Relaxed crystal structures

MnCoSi (P-62m), relaxed in r2SCAN:
{"group": "P-62m", "cell": {"a": 6.413, "c": 2.984}, "sites": [["Mn", "3g", 0.6081, 0, 0.5], ["Co", "3f", 0.2685, 0, 0], ["Si", "1b", 0, 0, 0.5], ["Si", "2c", "1/3", "2/3", 0]]}

MnCoSi (Ima2), relaxed in r2SCAN:
{"group": "Ima2", "cell": {"a": 6.58, "b": 10.563, "c": 6.167}, "sites": [["Mn", "4b", 0.25, 0.0104, 0], ["Mn", "4b", 0.25, 0.2149, 0.3718], ["Mn", "4b", 0.25, 0.6913, 0.8909], ["Co", "4a", 0, 0, 0.3389], ["Co", "8c", 0.0319, 0.6263, 0.2198], ["Si", "4b", 0.25, 0.0243, 0.6017], ["Si", "8c", 0.0128, 0.6685, 0.5872]]}
